Relaxed surfaces of GeTiAs (P4/nmm)

Miller indices refer to the conventional cell with roughly a = 3.6 Å, c = 7.7 Å. A slab's termination, or an adsorbate's site, needn't be the most stable one. Unless it was free, the lattice is the bulk crystal's, which may come from another functional.

A (001) slab (4 As, 4 Ge and 4 Ti atoms), relaxed in r2SCAN:
12
Lattice="3.5441 0 0 0 3.5441 0 0 0 28.712" pbc="T T F"
As 2.658 2.658 7.509
Ti 0.886 0.886 8.291
Ge 2.658 0.886 10.425
Ge 0.886 2.658 10.425
Ti 2.658 2.658 12.507
As 0.886 0.886 13.435
As 2.658 2.658 15.277
Ti 0.886 0.886 16.205
Ge 2.658 0.886 18.287
Ge 0.886 2.658 18.287
Ti 2.658 2.658 20.421
As 0.886 0.886 21.203

A (111) slab (10 As, 10 Ge and 10 Ti atoms), relaxed in r2SCAN:
30
Lattice="5.0121 0 0 2.5061 8.3066 0 0 0 25.3698" pbc="T T F"
As 2.506 2.218 7.425
Ge 3.758 7.797 7.584
Ge 6.266 7.797 7.584
Ti 5.012 2.205 7.846
As 5.012 4.756 8.036
Ti 2.506 4.85 8.574
Ti 2.506 0.896 9.838
As 5.012 1.728 10.203
Ge 3.753 6.84 10.161
Ge 6.271 6.84 10.161
As 2.506 3.532 10.662
Ti 5.012 4.439 10.8
Ti 5.012 0.089 12.146
As 2.506 0.907 12.442
Ge 3.763 6.038 12.685
Ge 6.262 6.038 12.685
As 5.012 2.864 12.928
Ti 2.506 3.681 13.224
Ti 5.012 7.638 14.57
As 5.012 0.239 14.708
As 2.506 2.042 15.166
Ge 3.753 5.237 15.209
Ge 6.271 5.237 15.209
Ti 5.012 2.874 15.532
Ti 2.506 7.227 16.796
As 5.012 7.321 17.334
Ti 2.506 1.565 17.524
Ge 3.758 4.279 17.786
Ge 6.266 4.279 17.786
As 5.012 1.552 17.945

A (110) slab (10 As, 10 Ge and 10 Ti atoms), relaxed in r2SCAN with the first 12 atoms held:
30
Lattice="5.0121 0 0 0 7.9195 0 0 0 25.9773" pbc="T T F"
Ge 1.253 0 11.109
Ge 3.759 0 11.109
Ti 0 2.116 12.362
As 2.506 3.046 12.362
As 0 4.873 12.362
Ti 2.506 5.804 12.362
Ge 1.253 0 13.615
Ge 3.759 0 13.615
Ti 2.506 2.116 14.868
As 0 3.046 14.868
As 2.506 4.873 14.868
Ti 0 5.804 14.868
As 2.516 2.649 7.137
As 0.01 5.27 7.137
Ti 0.009 2.687 7.621
Ti 2.515 5.233 7.621
Ge 3.753 0.004 8.377
Ge 1.247 7.916 8.377
Ti 2.513 2.122 9.889
Ti 0.007 5.797 9.889
As 0.005 2.975 10.003
As 2.511 4.944 10.003
Ge 3.772 0.005 16.245
Ge 1.266 7.915 16.245
Ti 0.003 2.188 17.191
Ti 2.509 5.731 17.191
As 2.502 2.84 17.467
As 5.008 5.079 17.467
Ge 1.447 0.552 18.845
Ge 3.953 7.368 18.845
